Relaxed surfaces of CaTi2O5 (Pmmn)

Miller indices refer to the conventional cell with roughly a = 11.4 Å, b = 3.8 Å, c = 4.8 Å. A slab's termination, or an adsorbate's site, needn't be the most stable one. Unless it was free, the lattice is the bulk crystal's, which may come from another functional.

A (111) slab (8 Ca, 40 O and 16 Ti atoms), relaxed in r2SCAN:
64
Lattice="6.086 0 0 2.1382 11.9563 0 0 0 26.6909" pbc="T T F"
O 5.265 1.162 7.917
O 3.333 10.894 8.066
O 2.586 4.848 8.226
O 5.706 4.237 8.298
Ti 0.704 0.686 8.482
Ca 3.94 2.843 8.681
O 2.191 8.276 8.757
O 1.654 2.286 8.96
Ti 2.786 6.512 9.052
Ti 1.052 4.123 9.159
Ti 2.858 9.932 9.579
Ca 6.032 8.142 9.696
O 1.258 6.052 10.019
O 4.199 6.622 10.032
O 2.566 11.951 10.201
O 3.493 0.47 10.488
O 4.218 9.35 10.457
O 7.325 9.867 10.843
O 3.625 3.313 10.986
O 6.61 3.852 11.074
Ti 7.035 11.89 11.256
Ca 1.774 1.68 11.503
Ti 6.857 5.736 11.866
O 6.247 7.567 11.878
Ti 4.983 3.355 12.036
O 5.511 1.555 12.088
Ca 3.914 7.473 12.326
Ti 6.884 9.2 12.635
O 5.258 5.234 12.771
O 2.123 5.842 12.9
O 6.625 11.164 13.001
O 3.605 11.76 13.2
O 2.152 8.623 13.491
O 5.218 9.218 13.69
O 1.496 2.584 13.79
O 4.447 3.192 13.92
Ti 4.96 11.182 14.056
Ca 5.792 0.953 14.365
O 4.195 6.871 14.603
Ti 4.723 5.071 14.654
O 3.459 0.86 14.813
Ti 2.848 2.69 14.825
Ca 1.845 6.746 15.187
Ti 4.809 8.493 15.435
O 3.095 4.575 15.617
O 6.08 5.113 15.705
O 4.518 10.515 15.848
O 6.212 7.956 16.203
O 7.626 11.032 16.234
O 3.191 8.432 16.489
O 5.506 1.805 16.659
O 2.361 2.374 16.671
Ca 3.673 0.284 16.995
Ti 2.9 10.45 17.112
Ti 2.567 4.303 17.532
Ti 0.833 1.914 17.639
O 1.966 6.14 17.731
O 1.428 0.151 17.933
Ca 5.765 5.583 18.01
Ti 2.915 7.741 18.209
O 4 4.189 18.393
O 1.033 3.579 18.465
O 2.425 9.489 18.625
O 4.441 7.264 18.774

A (011) slab (8 Ca, 40 O and 16 Ti atoms), relaxed in r2SCAN:
64
Lattice="6.086 0 0 0 11.5979 0 0 0 25.4204" pbc="T T F"
O 0.069 8.698 7.188
O 0.333 0.567 7.519
O 0.333 5.232 7.519
O 3.49 1.359 7.926
O 3.49 4.44 7.926
Ti 0.585 6.998 7.957
Ti 0.585 10.399 7.957
Ca 3.81 8.698 8.321
Ca 1.841 2.899 8.521
Ti 4.969 1.118 8.679
Ti 4.969 4.681 8.679
O 2.009 7.319 8.883
O 2.009 10.078 8.883
O 5.596 2.899 9.03
O 5.16 6.835 9.035
O 5.16 10.562 9.035
O 4.5 0.856 10.613
O 1.513 1.475 10.622
O 1.513 4.324 10.622
O 4.5 4.943 10.613
O 4.088 8.698 10.552
Ti 4.723 6.925 10.937
Ti 4.723 10.472 10.937
Ca 1.761 8.698 11.008
Ca 5.768 2.899 11.465
Ti 2.854 1.141 11.623
Ti 2.854 4.658 11.623
O 3.104 6.669 11.921
O 6.078 7.275 11.912
O 6.078 10.122 11.912
O 3.104 10.728 11.921
O 3.418 2.899 12.057
O 2.011 8.698 13.364
O 2.325 0.87 13.499
O 5.436 1.476 13.508
O 5.436 4.323 13.508
O 2.325 4.929 13.499
Ti 2.575 6.94 13.797
Ti 2.575 10.457 13.797
Ca 5.747 8.698 13.955
Ca 3.668 2.899 14.412
Ti 0.706 1.126 14.484
Ti 0.706 4.673 14.484
O 0.929 6.655 14.808
O 3.916 7.274 14.798
O 3.916 10.122 14.798
O 0.929 10.742 14.808
O 1.341 2.899 14.868
O 0.269 1.036 16.386
O 0.269 4.763 16.386
O 5.919 8.698 16.39
O 3.42 1.52 16.537
O 3.42 4.279 16.537
Ti 0.459 6.916 16.742
Ti 0.459 10.48 16.742
Ca 3.588 8.698 16.9
Ca 1.619 2.899 17.099
Ti 4.844 1.199 17.463
Ti 4.844 4.6 17.463
O 1.938 7.158 17.494
O 1.938 10.239 17.494
O 5.096 6.366 17.902
O 5.096 11.031 17.902
O 5.36 2.899 18.233
